Relaxed structures from a DFT study of the reaction S (adatom) + Sb (top layer) → S (top layer) + Sb (adatom) (incorporation of an adatom) on clean Si(001)-2×1, with its top layer of Sb

They can include metastable forms and reference structures, such as a clean host or a free molecule. Learned potentials proposed many of the starting structures, and made any amorphous part.

A slab (H32SSb16Si96), relaxed in r2SCAN+rVV10 with the first 64 atoms held:
145
Lattice="15.3748 0 0 0 15.3748 0 0 0 25" pbc="T T F"
H 1.922 0.789 6
H 5.766 0.789 6
H 9.609 0.789 6
H 13.453 0.789 6
H 1.922 3.055 6
H 5.766 3.055 6
H 9.609 3.055 6
H 13.453 3.055 6
H 1.922 4.633 6
H 5.766 4.633 6
H 9.609 4.633 6
H 13.453 4.633 6
H 1.922 6.899 6
H 5.766 6.899 6
H 9.609 6.899 6
H 13.453 6.899 6
H 1.922 8.476 6
H 5.766 8.476 6
H 9.609 8.476 6
H 13.453 8.476 6
H 1.922 10.742 6
H 5.766 10.742 6
H 9.609 10.742 6
H 13.453 10.742 6
H 1.922 12.32 6
H 5.766 12.32 6
H 9.609 12.32 6
H 13.453 12.32 6
H 1.922 14.586 6
H 5.766 14.586 6
H 9.609 14.586 6
H 13.453 14.586 6
Si 1.922 1.922 6.968
Si 5.766 1.922 6.968
Si 9.609 1.922 6.968
Si 13.453 1.922 6.968
Si 1.922 5.766 6.968
Si 5.766 5.766 6.968
Si 9.609 5.766 6.968
Si 13.453 5.766 6.968
Si 1.922 9.609 6.968
Si 5.766 9.609 6.968
Si 9.609 9.609 6.968
Si 13.453 9.609 6.968
Si 1.922 13.453 6.968
Si 5.766 13.453 6.968
Si 9.609 13.453 6.968
Si 13.453 13.453 6.968
Si 0 1.922 8.327
Si 3.844 1.922 8.327
Si 7.687 1.922 8.327
Si 11.531 1.922 8.327
Si 0 5.766 8.327
Si 3.844 5.766 8.327
Si 7.687 5.766 8.327
Si 11.531 5.766 8.327
Si 0 9.609 8.327
Si 3.844 9.609 8.327
Si 7.687 9.609 8.327
Si 11.531 9.609 8.327
Si 0 13.453 8.327
Si 3.844 13.453 8.327
Si 7.687 13.453 8.327
Si 11.531 13.453 8.327
Si 3.872 0 9.685
Si 7.659 0 9.685
Si 11.561 0 9.686
Si 15.345 0 9.686
Si 3.853 3.847 9.691
Si 7.677 3.847 9.692
Si 11.538 3.84 9.676
Si 15.367 3.84 9.676
Si 3.868 7.687 9.682
Si 7.664 7.687 9.682
Si 11.558 7.687 9.682
Si 15.348 7.687 9.682
Si 3.854 11.528 9.692
Si 7.677 11.528 9.691
Si 11.538 11.534 9.676
Si 15.367 11.534 9.676
Si 1.921 0 10.971
Si 9.61 0 10.971
Si 13.453 3.795 11.045
Si 1.913 3.876 11.018
Si 9.618 3.876 11.018
Si 1.921 7.687 10.976
Si 9.611 7.687 10.976
Si 1.913 11.499 11.018
Si 9.618 11.499 11.018
Si 13.453 11.579 11.045
Si 5.766 0 11.117
Si 13.453 0 11.121
Si 5.765 3.822 11.086
Si 5.766 7.687 11.099
Si 13.453 7.687 11.102
Si 5.765 11.553 11.086
Si 1.92 1.924 12.297
Si 9.611 1.924 12.298
Si 1.92 13.451 12.298
Si 9.611 13.451 12.297
Si 13.453 5.69 12.406
Si 1.903 5.818 12.364
Si 9.628 5.818 12.364
Si 1.903 9.557 12.364
Si 9.628 9.557 12.364
Si 13.453 9.684 12.406
Si 5.765 1.921 12.515
Si 13.453 1.924 12.509
Si 5.766 5.736 12.455
Si 5.765 9.639 12.455
Si 5.766 13.454 12.515
Si 13.453 13.451 12.509
Si 0.106 1.93 13.749
Si 3.735 1.924 13.748
Si 7.796 1.924 13.749
Si 11.425 1.929 13.748
Si 3.79 5.747 13.74
Si 7.741 5.747 13.74
Si 0.002 5.767 13.744
Si 11.529 5.767 13.743
Si 0.002 9.608 13.744
Si 3.789 9.628 13.74
Si 7.741 9.627 13.74
Si 11.528 9.608 13.743
Si 0.106 13.445 13.749
Si 11.425 13.445 13.748
Si 3.735 13.45 13.749
Si 7.796 13.45 13.749
Sb 0.439 0 15.43
Sb 3.392 0 15.431
Sb 8.138 0 15.43
Sb 11.091 0 15.43
Sb 3.404 3.846 15.436
Sb 8.128 3.846 15.437
Sb 0.449 3.859 15.43
Sb 11.083 3.859 15.429
Sb 3.598 7.687 15.418
Sb 7.934 7.687 15.418
Sb 11.968 7.687 15.418
Sb 14.936 7.688 15.419
Sb 0.449 11.515 15.429
Sb 3.404 11.528 15.437
Sb 8.128 11.529 15.437
Sb 11.083 11.515 15.429
S 5.766 7.688 16.567

A slab (H32SSb16Si96), relaxed in r2SCAN+rVV10 with the first 64 atoms held:
145
Lattice="15.3748 0 0 0 15.3748 0 0 0 25" pbc="T T F"
H 1.922 0.789 6
H 5.766 0.789 6
H 9.609 0.789 6
H 13.453 0.789 6
H 1.922 3.055 6
H 5.766 3.055 6
H 9.609 3.055 6
H 13.453 3.055 6
H 1.922 4.633 6
H 5.766 4.633 6
H 9.609 4.633 6
H 13.453 4.633 6
H 1.922 6.899 6
H 5.766 6.899 6
H 9.609 6.899 6
H 13.453 6.899 6
H 1.922 8.476 6
H 5.766 8.476 6
H 9.609 8.476 6
H 13.453 8.476 6
H 1.922 10.742 6
H 5.766 10.742 6
H 9.609 10.742 6
H 13.453 10.742 6
H 1.922 12.32 6
H 5.766 12.32 6
H 9.609 12.32 6
H 13.453 12.32 6
H 1.922 14.586 6
H 5.766 14.586 6
H 9.609 14.586 6
H 13.453 14.586 6
Si 1.922 1.922 6.968
Si 5.766 1.922 6.968
Si 9.609 1.922 6.968
Si 13.453 1.922 6.968
Si 1.922 5.766 6.968
Si 5.766 5.766 6.968
Si 9.609 5.766 6.968
Si 13.453 5.766 6.968
Si 1.922 9.609 6.968
Si 5.766 9.609 6.968
Si 9.609 9.609 6.968
Si 13.453 9.609 6.968
Si 1.922 13.453 6.968
Si 5.766 13.453 6.968
Si 9.609 13.453 6.968
Si 13.453 13.453 6.968
Si 0 1.922 8.327
Si 3.844 1.922 8.327
Si 7.687 1.922 8.327
Si 11.531 1.922 8.327
Si 0 5.766 8.327
Si 3.844 5.766 8.327
Si 7.687 5.766 8.327
Si 11.531 5.766 8.327
Si 0 9.609 8.327
Si 3.844 9.609 8.327
Si 7.687 9.609 8.327
Si 11.531 9.609 8.327
Si 0 13.453 8.327
Si 3.844 13.453 8.327
Si 7.687 13.453 8.327
Si 11.531 13.453 8.327
Si 3.872 0 9.685
Si 7.66 0 9.686
Si 11.561 0 9.686
Si 15.346 0 9.685
Si 3.868 3.845 9.686
Si 7.651 3.841 9.678
Si 11.559 3.844 9.685
Si 15.353 3.841 9.679
Si 3.871 7.687 9.687
Si 7.659 7.687 9.686
Si 11.562 7.687 9.682
Si 15.352 7.687 9.684
Si 3.868 11.53 9.686
Si 7.651 11.534 9.678
Si 11.559 11.53 9.685
Si 15.353 11.533 9.679
Si 1.922 0 10.971
Si 9.611 0 10.973
Si 1.92 3.849 10.977
Si 9.598 3.833 10.96
Si 1.922 7.687 10.979
Si 9.615 7.687 10.97
Si 1.92 11.526 10.977
Si 9.598 11.542 10.96
Si 5.766 0 11.117
Si 13.453 0 11.118
Si 5.763 3.842 11.114
Si 13.463 3.835 11.105
Si 5.766 7.687 11.118
Si 13.455 7.687 11.111
Si 5.764 11.533 11.114
Si 13.463 11.54 11.105
Si 1.922 1.923 12.292
Si 9.61 1.922 12.296
Si 1.917 5.769 12.307
Si 9.589 5.753 12.278
Si 1.917 9.606 12.307
Si 9.589 9.622 12.277
Si 1.922 13.452 12.292
Si 9.61 13.453 12.296
Si 5.764 1.922 12.515
Si 13.456 1.922 12.517
Si 5.76 5.761 12.513
Si 13.489 5.756 12.496
Si 5.76 9.614 12.513
Si 13.488 9.619 12.496
Si 5.764 13.453 12.515
Si 13.456 13.452 12.517
Si 0.112 1.925 13.748
Si 3.734 1.924 13.747
Si 7.795 1.923 13.747
Si 11.442 5.642 13.671
Si 3.737 5.769 13.75
Si 3.737 9.605 13.75
Si 11.441 9.732 13.671
Si 0.112 13.449 13.748
Si 3.733 13.45 13.747
Si 7.795 13.452 13.747
Si 11.424 1.93 13.751
Si 0.113 5.779 13.778
Si 7.786 5.764 13.754
Si 0.113 9.595 13.778
Si 7.785 9.611 13.754
Si 11.424 13.445 13.75
Sb 11.032 7.687 15.147
Sb 0.446 0 15.429
Sb 3.397 0 15.428
Sb 8.135 0 15.43
Sb 11.086 0 15.425
Sb 0.446 3.84 15.442
Sb 3.399 3.845 15.431
Sb 8.137 3.841 15.437
Sb 3.417 7.687 15.43
Sb 0.446 11.534 15.442
Sb 3.399 11.529 15.431
Sb 8.138 11.534 15.437
Sb 11.098 3.837 15.466
Sb 0.432 7.687 15.493
Sb 8.074 7.688 15.454
Sb 11.098 11.538 15.466
S 12.403 7.688 16.96

A slab (H32SSb16Si96), relaxed in r2SCAN+rVV10 with the first 64 atoms held:
145
Lattice="15.3748 0 0 0 15.3748 0 0 0 25" pbc="T T F"
H 1.922 0.789 6
H 5.766 0.789 6
H 9.609 0.789 6
H 13.453 0.789 6
H 1.922 3.055 6
H 5.766 3.055 6
H 9.609 3.055 6
H 13.453 3.055 6
H 1.922 4.633 6
H 5.766 4.633 6
H 9.609 4.633 6
H 13.453 4.633 6
H 1.922 6.899 6
H 5.766 6.899 6
H 9.609 6.899 6
H 13.453 6.899 6
H 1.922 8.476 6
H 5.766 8.476 6
H 9.609 8.476 6
H 13.453 8.476 6
H 1.922 10.742 6
H 5.766 10.742 6
H 9.609 10.742 6
H 13.453 10.742 6
H 1.922 12.32 6
H 5.766 12.32 6
H 9.609 12.32 6
H 13.453 12.32 6
H 1.922 14.586 6
H 5.766 14.586 6
H 9.609 14.586 6
H 13.453 14.586 6
Si 1.922 1.922 6.968
Si 5.766 1.922 6.968
Si 9.609 1.922 6.968
Si 13.453 1.922 6.968
Si 1.922 5.766 6.968
Si 5.766 5.766 6.968
Si 9.609 5.766 6.968
Si 13.453 5.766 6.968
Si 1.922 9.609 6.968
Si 5.766 9.609 6.968
Si 9.609 9.609 6.968
Si 13.453 9.609 6.968
Si 1.922 13.453 6.968
Si 5.766 13.453 6.968
Si 9.609 13.453 6.968
Si 13.453 13.453 6.968
Si 0 1.922 8.327
Si 3.844 1.922 8.327
Si 7.687 1.922 8.327
Si 11.531 1.922 8.327
Si 0 5.766 8.327
Si 3.844 5.766 8.327
Si 7.687 5.766 8.327
Si 11.531 5.766 8.327
Si 0 9.609 8.327
Si 3.844 9.609 8.327
Si 7.687 9.609 8.327
Si 11.531 9.609 8.327
Si 0 13.453 8.327
Si 3.844 13.453 8.327
Si 7.687 13.453 8.327
Si 11.531 13.453 8.327
Si 3.871 0 9.685
Si 7.657 0 9.685
Si 11.559 0 9.686
Si 15.346 0 9.684
Si 3.862 3.841 9.678
Si 7.661 3.844 9.685
Si 11.569 3.84 9.676
Si 15.353 3.846 9.69
Si 3.864 7.687 9.684
Si 7.656 7.687 9.682
Si 11.563 7.687 9.684
Si 15.349 7.687 9.689
Si 3.861 11.534 9.678
Si 7.66 11.53 9.685
Si 11.569 11.535 9.676
Si 15.352 11.529 9.689
Si 1.921 0 10.971
Si 9.607 0 10.971
Si 9.623 3.833 10.959
Si 1.925 3.856 10.986
Si 1.923 7.687 10.986
Si 9.607 7.687 10.963
Si 1.925 11.519 10.986
Si 9.623 11.541 10.959
Si 5.765 0 11.118
Si 13.453 0 11.116
Si 5.753 3.832 11.098
Si 13.453 3.844 11.114
Si 5.761 7.687 11.108
Si 13.452 7.687 11.121
Si 5.753 11.543 11.098
Si 13.454 11.531 11.114
Si 1.922 1.923 12.291
Si 9.61 1.921 12.294
Si 1.929 5.776 12.323
Si 9.637 5.756 12.272
Si 1.928 9.598 12.323
Si 9.637 9.618 12.272
Si 1.921 13.451 12.291
Si 9.61 13.453 12.293
Si 5.761 1.923 12.516
Si 13.457 1.922 12.514
Si 5.725 5.75 12.485
Si 13.457 5.761 12.517
Si 5.724 9.625 12.485
Si 13.457 9.614 12.517
Si 5.761 13.452 12.516
Si 13.457 13.452 12.514
Si 7.775 5.636 13.645
Si 7.774 9.738 13.645
Si 0.112 1.925 13.748
Si 3.731 1.925 13.748
Si 7.795 1.926 13.747
Si 11.424 1.921 13.744
Si 3.731 13.449 13.748
Si 7.795 13.448 13.747
Si 0.112 13.45 13.748
Si 11.425 13.452 13.743
Si 0.1 5.781 13.761
Si 3.742 5.781 13.789
Si 11.43 5.769 13.762
Si 0.099 9.594 13.761
Si 3.742 9.594 13.789
Si 11.429 9.605 13.762
Sb 8.101 7.687 15.109
Sb 0.445 0 15.431
Sb 3.397 0 15.429
Sb 8.134 0 15.426
Sb 11.085 -0.001 15.429
Sb 0.448 3.847 15.432
Sb 3.402 3.838 15.446
Sb 11.08 3.838 15.434
Sb 0.393 7.687 15.444
Sb 0.447 11.528 15.433
Sb 3.4 11.537 15.446
Sb 11.079 11.536 15.434
Sb 8.12 3.841 15.453
Sb 3.475 7.687 15.512
Sb 11.13 7.687 15.47
Sb 8.12 11.532 15.453
S 6.315 7.686 16.591

A slab (H32SSb16Si96), relaxed in r2SCAN+rVV10 with the first 64 atoms held:
145
Lattice="15.3748 0 0 0 15.3748 0 0 0 25" pbc="T T F"
H 1.922 0.789 6
H 5.766 0.789 6
H 9.609 0.789 6
H 13.453 0.789 6
H 1.922 3.055 6
H 5.766 3.055 6
H 9.609 3.055 6
H 13.453 3.055 6
H 1.922 4.633 6
H 5.766 4.633 6
H 9.609 4.633 6
H 13.453 4.633 6
H 1.922 6.899 6
H 5.766 6.899 6
H 9.609 6.899 6
H 13.453 6.899 6
H 1.922 8.476 6
H 5.766 8.476 6
H 9.609 8.476 6
H 13.453 8.476 6
H 1.922 10.742 6
H 5.766 10.742 6
H 9.609 10.742 6
H 13.453 10.742 6
H 1.922 12.32 6
H 5.766 12.32 6
H 9.609 12.32 6
H 13.453 12.32 6
H 1.922 14.586 6
H 5.766 14.586 6
H 9.609 14.586 6
H 13.453 14.586 6
Si 1.922 1.922 6.968
Si 5.766 1.922 6.968
Si 9.609 1.922 6.968
Si 13.453 1.922 6.968
Si 1.922 5.766 6.968
Si 5.766 5.766 6.968
Si 9.609 5.766 6.968
Si 13.453 5.766 6.968
Si 1.922 9.609 6.968
Si 5.766 9.609 6.968
Si 9.609 9.609 6.968
Si 13.453 9.609 6.968
Si 1.922 13.453 6.968
Si 5.766 13.453 6.968
Si 9.609 13.453 6.968
Si 13.453 13.453 6.968
Si 0 1.922 8.327
Si 3.844 1.922 8.327
Si 7.687 1.922 8.327
Si 11.531 1.922 8.327
Si 0 5.766 8.327
Si 3.844 5.766 8.327
Si 7.687 5.766 8.327
Si 11.531 5.766 8.327
Si 0 9.609 8.327
Si 3.844 9.609 8.327
Si 7.687 9.609 8.327
Si 11.531 9.609 8.327
Si 0 13.453 8.327
Si 3.844 13.453 8.327
Si 7.687 13.453 8.327
Si 11.531 13.453 8.327
Si 3.874 0 9.686
Si 7.661 0 9.686
Si 11.558 0 9.686
Si 15.345 0 9.686
Si 3.866 3.84 9.676
Si 7.669 3.847 9.69
Si 11.549 3.847 9.691
Si 15.352 3.84 9.676
Si 3.871 7.687 9.681
Si 7.657 7.687 9.683
Si 11.562 7.687 9.683
Si 15.348 7.687 9.681
Si 3.867 11.535 9.676
Si 7.669 11.528 9.691
Si 11.549 11.528 9.69
Si 15.352 11.535 9.676
Si 1.922 0 10.969
Si 9.609 0 10.978
Si 1.922 3.842 10.968
Si 9.609 3.868 11.008
Si 1.922 7.687 10.968
Si 9.609 7.687 10.967
Si 1.922 11.533 10.968
Si 9.609 11.507 11.008
Si 5.768 0 11.119
Si 13.451 0 11.119
Si 5.758 3.829 11.095
Si 13.461 3.829 11.095
Si 5.762 7.687 11.111
Si 13.457 7.687 11.111
Si 5.758 11.546 11.095
Si 13.461 11.546 11.095
Si 1.922 1.922 12.29
Si 9.609 1.927 12.302
Si 1.922 5.765 12.287
Si 9.609 5.808 12.339
Si 1.922 9.61 12.287
Si 9.609 9.566 12.339
Si 9.609 13.448 12.302
Si 1.922 13.453 12.29
Si 5.767 1.923 12.515
Si 13.452 1.923 12.515
Si 5.749 5.742 12.481
Si 13.47 5.742 12.481
Si 5.748 9.632 12.481
Si 13.47 9.633 12.481
Si 5.767 13.452 12.515
Si 13.452 13.452 12.515
Si 0.109 1.923 13.743
Si 3.734 1.923 13.743
Si 0.109 5.762 13.736
Si 3.735 5.762 13.736
Si 7.745 5.753 13.743
Si 11.473 5.752 13.742
Si 0.108 9.613 13.736
Si 3.735 9.613 13.736
Si 7.745 9.622 13.742
Si 11.474 9.621 13.743
Si 0.109 13.452 13.743
Si 3.734 13.452 13.743
Si 7.795 1.934 13.755
Si 11.423 1.933 13.754
Si 7.795 13.442 13.754
Si 11.423 13.441 13.755
Sb 0.446 0 15.426
Sb 3.398 0 15.426
Sb 8.133 0 15.43
Sb 11.085 0 15.43
Sb 0.446 3.846 15.426
Sb 3.398 3.846 15.426
Sb 8.143 3.856 15.447
Sb 11.076 3.855 15.446
Sb 0.437 7.688 15.418
Sb 3.407 7.687 15.418
Sb 7.457 7.688 15.416
Sb 11.762 7.687 15.416
Sb 0.446 11.529 15.426
Sb 3.398 11.529 15.426
Sb 8.142 11.519 15.446
Sb 11.075 11.518 15.447
S 9.609 7.688 16.602

A slab (H32SSb16Si96), relaxed in r2SCAN+rVV10 with the first 64 atoms held:
145
Lattice="15.3748 0 0 0 15.3748 0 0 0 25" pbc="T T F"
H 1.922 0.789 6
H 5.766 0.789 6
H 9.609 0.789 6
H 13.453 0.789 6
H 1.922 3.055 6
H 5.766 3.055 6
H 9.609 3.055 6
H 13.453 3.055 6
H 1.922 4.633 6
H 5.766 4.633 6
H 9.609 4.633 6
H 13.453 4.633 6
H 1.922 6.899 6
H 5.766 6.899 6
H 9.609 6.899 6
H 13.453 6.899 6
H 1.922 8.476 6
H 5.766 8.476 6
H 9.609 8.476 6
H 13.453 8.476 6
H 1.922 10.742 6
H 5.766 10.742 6
H 9.609 10.742 6
H 13.453 10.742 6
H 1.922 12.32 6
H 5.766 12.32 6
H 9.609 12.32 6
H 13.453 12.32 6
H 1.922 14.586 6
H 5.766 14.586 6
H 9.609 14.586 6
H 13.453 14.586 6
Si 1.922 1.922 6.968
Si 5.766 1.922 6.968
Si 9.609 1.922 6.968
Si 13.453 1.922 6.968
Si 1.922 5.766 6.968
Si 5.766 5.766 6.968
Si 9.609 5.766 6.968
Si 13.453 5.766 6.968
Si 1.922 9.609 6.968
Si 5.766 9.609 6.968
Si 9.609 9.609 6.968
Si 13.453 9.609 6.968
Si 1.922 13.453 6.968
Si 5.766 13.453 6.968
Si 9.609 13.453 6.968
Si 13.453 13.453 6.968
Si 0 1.922 8.327
Si 3.844 1.922 8.327
Si 7.687 1.922 8.327
Si 11.531 1.922 8.327
Si 0 5.766 8.327
Si 3.844 5.766 8.327
Si 7.687 5.766 8.327
Si 11.531 5.766 8.327
Si 0 9.609 8.327
Si 3.844 9.609 8.327
Si 7.687 9.609 8.327
Si 11.531 9.609 8.327
Si 0 13.453 8.327
Si 3.844 13.453 8.327
Si 7.687 13.453 8.327
Si 11.531 13.453 8.327
Si 3.869 0 9.693
Si 7.651 0 9.69
Si 11.55 0 9.694
Si 15.343 0 9.691
Si 3.867 3.847 9.69
Si 7.673 3.85 9.695
Si 11.531 3.837 9.671
Si 15.37 3.84 9.675
Si 3.865 7.687 9.678
Si 7.656 7.687 9.685
Si 11.572 7.687 9.666
Si 15.354 7.687 9.678
Si 3.867 11.528 9.691
Si 7.674 11.525 9.696
Si 11.531 11.538 9.671
Si 15.37 11.535 9.675
Si 9.629 7.687 10.945
Si 1.917 0 10.983
Si 9.596 0 10.986
Si 13.444 3.779 11.032
Si 1.926 3.867 11.005
Si 9.615 3.877 11.019
Si 1.92 7.687 10.977
Si 1.926 11.508 11.005
Si 9.615 11.497 11.019
Si 13.444 11.596 11.033
Si 5.763 0 11.133
Si 13.446 0 11.124
Si 5.772 3.839 11.107
Si 5.75 7.687 11.105
Si 13.46 7.687 11.091
Si 5.771 11.536 11.107
Si 1.914 1.929 12.305
Si 9.594 1.933 12.308
Si 1.94 5.803 12.346
Si 9.649 5.834 12.344
Si 9.649 9.54 12.344
Si 1.94 9.571 12.346
Si 1.914 13.445 12.306
Si 9.595 13.442 12.308
Si 13.447 5.677 12.376
Si 13.446 9.697 12.376
Si 5.755 1.932 12.527
Si 13.45 1.922 12.515
Si 5.75 5.758 12.492
Si 5.75 9.617 12.492
Si 5.754 13.443 12.527
Si 13.449 13.452 12.515
Si 11.415 1.933 13.748
Si 0.02 5.658 13.665
Si 11.541 5.77 13.745
Si 7.774 5.901 13.725
Si 7.774 9.474 13.725
Si 11.541 9.604 13.746
Si 0.02 9.716 13.666
Si 11.414 13.441 13.749
Si 0.1 1.949 13.761
Si 3.723 1.944 13.764
Si 7.783 1.976 13.769
Si 3.769 5.785 13.805
Si 3.768 9.588 13.805
Si 0.1 13.426 13.761
Si 3.723 13.43 13.765
Si 7.783 13.4 13.768
S 7.86 7.688 14.981
Sb 14.958 7.687 15.151
Sb 0.437 0 15.424
Sb 3.385 0 15.429
Sb 8.133 0 15.437
Sb 11.082 0 15.431
Sb 11.078 3.871 15.432
Sb 8.133 3.966 15.434
Sb 11.986 7.687 15.439
Sb 8.133 11.41 15.434
Sb 11.077 11.504 15.432
Sb 0.442 3.876 15.477
Sb 3.365 3.857 15.473
Sb 3.9 7.686 15.527
Sb 0.44 11.499 15.476
Sb 3.364 11.516 15.474
Sb 1.578 7.685 17.108

A slab (H32SSb16Si96), relaxed in r2SCAN+rVV10 with the first 64 atoms held:
145
Lattice="15.3748 0 0 0 15.3748 0 0 0 25" pbc="T T F"
H 1.922 0.789 6
H 5.766 0.789 6
H 9.609 0.789 6
H 13.453 0.789 6
H 1.922 3.055 6
H 5.766 3.055 6
H 9.609 3.055 6
H 13.453 3.055 6
H 1.922 4.633 6
H 5.766 4.633 6
H 9.609 4.633 6
H 13.453 4.633 6
H 1.922 6.899 6
H 5.766 6.899 6
H 9.609 6.899 6
H 13.453 6.899 6
H 1.922 8.476 6
H 5.766 8.476 6
H 9.609 8.476 6
H 13.453 8.476 6
H 1.922 10.742 6
H 5.766 10.742 6
H 9.609 10.742 6
H 13.453 10.742 6
H 1.922 12.32 6
H 5.766 12.32 6
H 9.609 12.32 6
H 13.453 12.32 6
H 1.922 14.586 6
H 5.766 14.586 6
H 9.609 14.586 6
H 13.453 14.586 6
Si 1.922 1.922 6.968
Si 5.766 1.922 6.968
Si 9.609 1.922 6.968
Si 13.453 1.922 6.968
Si 1.922 5.766 6.968
Si 5.766 5.766 6.968
Si 9.609 5.766 6.968
Si 13.453 5.766 6.968
Si 1.922 9.609 6.968
Si 5.766 9.609 6.968
Si 9.609 9.609 6.968
Si 13.453 9.609 6.968
Si 1.922 13.453 6.968
Si 5.766 13.453 6.968
Si 9.609 13.453 6.968
Si 13.453 13.453 6.968
Si 0 1.922 8.327
Si 3.844 1.922 8.327
Si 7.687 1.922 8.327
Si 11.531 1.922 8.327
Si 0 5.766 8.327
Si 3.844 5.766 8.327
Si 7.687 5.766 8.327
Si 11.531 5.766 8.327
Si 0 9.609 8.327
Si 3.844 9.609 8.327
Si 7.687 9.609 8.327
Si 11.531 9.609 8.327
Si 0 13.453 8.327
Si 3.844 13.453 8.327
Si 7.687 13.453 8.327
Si 11.531 13.453 8.327
Si 15.349 0.005 9.681
Si 3.852 3.839 9.675
Si 7.661 3.847 9.693
Si 11.539 3.849 9.7
Si 15.325 3.848 9.692
Si 3.851 7.68 9.656
Si 7.677 7.693 9.69
Si 11.564 7.689 9.678
Si 15.366 7.676 9.662
Si 3.874 11.535 9.676
Si 7.672 11.528 9.691
Si 11.551 11.527 9.693
Si 15.37 11.543 9.663
Si 3.878 15.373 9.689
Si 7.673 15.37 9.7
Si 11.542 15.372 9.702
Si 1.923 -0.001 10.969
Si 1.905 3.842 10.969
Si 9.596 3.876 11.021
Si 1.923 7.685 10.968
Si 5.737 7.652 11.049
Si 9.635 7.73 10.999
Si 1.932 11.533 10.968
Si 9.607 11.495 11.018
Si 9.604 15.347 11.038
Si 13.453 0.03 11.106
Si 5.745 3.813 11.09
Si 13.427 3.864 11.137
Si 13.481 7.663 11.064
Si 5.766 11.53 11.095
Si 13.483 11.572 11.064
Si 5.777 15.36 11.124
Si 1.909 1.92 12.29
Si 9.59 1.933 12.325
Si 1.894 5.764 12.29
Si 9.593 5.835 12.346
Si 1.948 9.609 12.286
Si 1.932 13.452 12.291
Si 5.726 9.565 12.412
Si 9.658 9.606 12.42
Si 13.57 9.615 12.356
Si 9.609 13.391 12.372
Si 5.752 1.912 12.517
Si 13.435 1.94 12.53
Si 5.702 5.737 12.451
Si 13.408 5.796 12.542
Si 5.782 13.434 12.523
Si 13.468 13.487 12.49
Si 0.099 1.925 13.749
Si 3.72 1.918 13.744
Si 0.08 5.775 13.744
Si 3.71 5.764 13.734
Si 7.689 5.855 13.701
Si 7.676 9.408 13.696
Si 0.128 9.614 13.714
Si 3.762 9.595 13.731
Si 11.673 9.676 13.672
Si 3.749 13.444 13.74
Si 0.114 13.454 13.738
Si 7.768 1.942 13.775
Si 11.403 1.972 13.777
Si 11.384 5.895 13.845
Si 7.78 13.334 13.822
Si 11.473 13.478 13.779
S 7.564 7.631 14.953
Sb 3.386 3.845 15.422
Sb 0.435 3.851 15.427
Sb 8.08 3.943 15.43
Sb 0.423 7.703 15.413
Sb 3.397 7.685 15.418
Sb 0.457 11.524 15.414
Sb 3.445 11.518 15.413
Sb 12.083 11.551 15.381
Sb 0.445 15.371 15.426
Sb 3.397 15.366 15.425
Sb 11.066 0.029 15.454
Sb 11.028 3.912 15.463
Sb 11.647 7.929 15.507
Sb 7.509 11.266 15.464
Sb 8.122 15.344 15.454
Sb 9.92 10.176 16.666
